Relaxed structures: Pnnm OsSb2(101) on Fm-3m PbS(100)

2 cells of OsSb2(101) on 5 of PbS(100), with [11-1] along [01-3]; the film is strained by −0.9% and −1.8% in the plane and +0.7% along its normal. The learned potential PET-MAD placed the film on the substrate, for up to three pairs of terminations. DFT then relaxed up to 6 Å on each side of the interface, with the rest of the substrate held and the rest of the film rigid, and the same atoms of each slab alone.

The interface (32 Os, 40 Pb, 40 S and 64 Sb atoms), relaxed in r2SCAN+rVV10:
176
Lattice="4.2033 8.4066 0 -8.4066 4.2033 0 0 0 57.6" pbc="T T F"
Pb -2.097 2.104 6.532
Pb -6.3 6.307 6.532
Pb -2.097 6.307 6.532
Pb 2.106 6.307 6.532
Pb -2.097 10.511 6.532
S -8.4 4.211 6.578
S -4.197 4.211 6.578
S 0.006 4.211 6.578
S -4.197 8.414 6.578
S 0.006 8.414 6.578
S -2.096 2.099 9.309
S -6.3 6.302 9.309
S -2.096 6.302 9.309
S 2.107 6.302 9.309
S -2.096 10.505 9.309
Pb -4.201 4.201 9.353
Pb 0.003 4.201 9.353
Pb -4.201 8.404 9.353
Pb 0.003 8.404 9.353
Pb -4.201 12.607 9.353
S 0 0 12.462
Pb -2.102 2.102 12.462
S -4.203 4.203 12.462
S 0 4.203 12.462
Pb -6.305 6.305 12.462
Pb -2.102 6.305 12.462
Pb 2.102 6.305 12.462
S -4.203 8.407 12.462
S 0 8.407 12.462
Pb -2.102 10.508 12.462
Pb 0 0 15.434
S -2.102 2.102 15.434
Pb -4.203 4.203 15.434
Pb 0 4.203 15.434
S -6.305 6.305 15.434
S -2.102 6.305 15.434
S 2.102 6.305 15.434
Pb -4.203 8.407 15.434
Pb 0 8.407 15.434
S -2.102 10.508 15.434
S 0 0 18.406
Pb -2.102 2.102 18.406
S -4.203 4.203 18.406
S 0 4.203 18.406
Pb -6.305 6.305 18.406
Pb -2.102 6.305 18.406
Pb 2.102 6.305 18.406
S -4.203 8.407 18.406
S 0 8.407 18.406
Pb -2.102 10.508 18.406
Pb 0 0 21.378
S -2.102 2.102 21.378
Pb -4.203 4.203 21.378
Pb 0 4.203 21.378
S -6.305 6.305 21.378
S -2.102 6.305 21.378
S 2.102 6.305 21.378
Pb -4.203 8.407 21.378
Pb 0 8.407 21.378
S -2.102 10.508 21.378
Pb -2.043 10.584 24.233
Pb -2.084 2.214 24.333
S -4.214 4.181 24.284
S 0.002 4.198 24.272
Pb 2.064 6.25 24.258
S -4.213 8.435 24.313
S 0.025 8.41 24.323
Pb -2.099 6.225 24.414
Pb -6.306 6.321 24.392
S -4.211 12.546 24.396
Pb 0.069 8.526 27.144
S -6.341 6.408 27.159
S -2.121 6.49 27.204
Pb -3.95 8.596 27.205
S -2.106 2.101 27.267
Pb 4.14 8.415 27.287
Pb 0.134 4.203 27.88
Pb -4.19 4.668 27.884
S 2.093 6.641 28.086
S -2.053 10.47 28.112
Sb -2.03 1.701 29.903
Sb -6.85 5.652 30.021
Sb -0.622 7.653 30.082
Sb -4.213 7.943 30.149
Os -2.199 9.638 30.342
Os 1.976 7.533 30.405
Os -0.11 3.307 30.58
Os -4.372 5.456 30.647
Sb -4.47 2.874 30.947
Sb -1.833 5.222 30.913
Sb -3.9 11.588 30.886
Sb 1.797 4.98 30.969
Sb -0.671 2.159 32.84
Sb 0.85 8.137 32.783
Sb -2.762 8.458 32.825
Sb -5.493 6.04 32.905
Os -2.884 5.906 33.349
Os 3.422 8.005 33.29
Os -0.787 10.107 33.296
Os 1.306 3.823 33.377
Sb -0.332 5.772 33.849
Sb -5.128 9.662 33.844
Sb -3.017 3.358 33.866
Sb -6.631 3.654 33.86
Sb 0.78 2.633 35.66
Sb -4.028 6.517 35.655
Sb 2.277 8.619 35.655
Sb -1.321 8.938 35.66
Os -3.553 2.185 36.19
Os -7.756 4.281 36.188
Os -1.451 6.383 36.188
Os -5.655 8.49 36.19
Sb -1.576 3.828 36.717
Sb -5.178 4.166 36.72
Sb 1.127 6.268 36.72
Sb -3.678 10.133 36.717
Sb -0.494 0.689 38.51
Sb -2.596 6.994 38.51
Sb -6.194 7.314 38.515
Sb 0.111 9.416 38.515
Os -2.121 2.663 39.044
Os -6.324 4.759 39.043
Os -0.019 6.861 39.043
Os -4.223 8.968 39.044
Sb -0.144 4.305 39.571
Sb -3.746 4.643 39.575
Sb 2.559 6.745 39.575
Sb -2.246 10.61 39.571
Sb -2.661 1.486 41.37
Sb -7.469 5.37 41.365
Sb -1.164 7.472 41.365
Sb -4.762 7.792 41.37
Os -0.689 3.14 41.899
Os -4.892 5.236 41.898
Os 1.413 7.338 41.898
Os -2.791 9.445 41.899
Sb -5.017 2.681 42.426
Sb 1.288 4.783 42.426
Sb -2.314 5.121 42.43
Sb -4.415 11.425 42.43
Sb -1.229 1.964 44.224
Sb -6.037 5.847 44.219
Sb 0.268 7.949 44.219
Sb -3.33 8.269 44.224
Os 0.743 3.617 44.754
Os -3.46 5.714 44.752
Os 2.845 7.815 44.752
Os -1.359 9.922 44.754
Sb -3.585 3.158 45.281
Sb -0.881 5.598 45.284
Sb -5.687 9.463 45.281
Sb -2.983 11.903 45.284
Sb 0.23 2.455 47.107
Sb -4.568 6.34 47.105
Sb 1.737 8.442 47.105
Sb -1.872 8.76 47.107
Os -2.028 6.209 47.585
Os -6.223 8.287 47.586
Os 0.082 10.388 47.586
Os -4.13 12.514 47.585
Sb -2.128 3.659 48.098
Sb -5.73 3.963 48.103
Sb 0.575 6.065 48.103
Sb -4.229 9.964 48.098
Sb -0.922 0.579 50.154
Sb -3.023 6.884 50.154
Sb -6.617 7.157 50.154
Sb -0.312 9.259 50.154
Os -2.599 2.59 50.345
Os -6.752 4.544 50.346
Os -0.447 6.645 50.346
Os -4.701 8.895 50.345
Sb -0.68 4.169 50.962
Sb -4.273 4.428 50.962
Sb 2.032 6.53 50.962
Sb -2.782 10.474 50.962

The strained slab of Pnnm OsSb2(101) alone (32 Os and 64 Sb atoms), relaxed in r2SCAN+rVV10:
96
Lattice="4.2033 8.4066 0 -8.4066 4.2033 0 0 0 34.56" pbc="T T F"
Sb -2.108 1.662 6.735
Sb -6.918 5.582 6.732
Sb -0.614 7.683 6.732
Sb -4.211 7.966 6.734
Os -4.439 5.502 7.449
Os 1.865 7.605 7.449
Os -0.173 3.212 7.451
Os -2.275 9.517 7.451
Sb -4.602 2.882 7.666
Sb 1.703 4.985 7.667
Sb -1.876 5.211 7.667
Sb -3.977 11.516 7.667
Sb -0.667 2.133 9.67
Sb -5.484 6.068 9.667
Sb 0.821 8.17 9.667
Sb -2.769 8.438 9.67
Os 1.32 3.839 10.157
Os -2.87 5.896 10.158
Os 3.435 7.998 10.158
Os -0.783 10.144 10.157
Sb -3.038 3.361 10.66
Sb -6.642 3.664 10.663
Sb -0.337 5.765 10.663
Sb -5.14 9.666 10.661
Sb 0.771 2.64 12.475
Sb -4.037 6.524 12.47
Sb 2.268 8.625 12.47
Sb -1.331 8.945 12.475
Os -3.562 2.192 13.004
Os -7.765 4.288 13.002
Os -1.46 6.39 13.002
Os -5.664 8.497 13.004
Sb -1.585 3.835 13.531
Sb -5.187 4.173 13.535
Sb 1.118 6.274 13.535
Sb -3.687 10.14 13.531
Sb -0.503 0.696 15.324
Sb -2.605 7.001 15.324
Sb -6.204 7.321 15.329
Sb 0.101 9.422 15.329
Os -2.13 2.669 15.858
Os -6.333 4.766 15.857
Os -0.028 6.867 15.857
Os -4.232 8.974 15.858
Sb -0.153 4.312 16.386
Sb -3.755 4.65 16.389
Sb 2.55 6.752 16.389
Sb -2.255 10.617 16.386
Sb -2.67 1.493 18.184
Sb -7.478 5.377 18.179
Sb -1.173 7.478 18.179
Sb -4.771 7.798 18.184
Os -0.698 3.147 18.713
Os -4.901 5.243 18.712
Os 1.404 7.345 18.712
Os -2.8 9.452 18.713
Sb -5.026 2.688 19.24
Sb 1.279 4.789 19.24
Sb -2.323 5.127 19.244
Sb -4.424 11.432 19.244
Sb -1.238 1.97 21.038
Sb -6.046 5.854 21.034
Sb 0.259 7.956 21.034
Sb -3.339 8.275 21.038
Os 0.734 3.624 21.568
Os -3.469 5.72 21.567
Os 2.836 7.822 21.567
Os -1.368 9.929 21.568
Sb -3.594 3.165 22.095
Sb -0.891 5.604 22.099
Sb -5.696 9.47 22.095
Sb -2.992 11.909 22.099
Sb 0.221 2.462 23.922
Sb -4.577 6.347 23.919
Sb 1.728 8.448 23.919
Sb -1.881 8.767 23.922
Os -2.038 6.216 24.399
Os -6.232 8.293 24.4
Os 0.073 10.395 24.4
Os -4.139 12.521 24.399
Sb -2.137 3.666 24.912
Sb -5.739 3.97 24.918
Sb 0.566 6.071 24.918
Sb -4.239 9.971 24.912
Sb -0.931 0.586 26.968
Sb -3.033 6.89 26.968
Sb -6.627 7.164 26.968
Sb -0.322 9.265 26.968
Os -2.608 2.597 27.16
Os -6.761 4.55 27.16
Os -0.456 6.652 27.16
Os -4.71 8.902 27.16
Sb -0.689 4.176 27.776
Sb -4.282 4.435 27.776
Sb 2.023 6.537 27.776
Sb -2.791 10.481 27.776
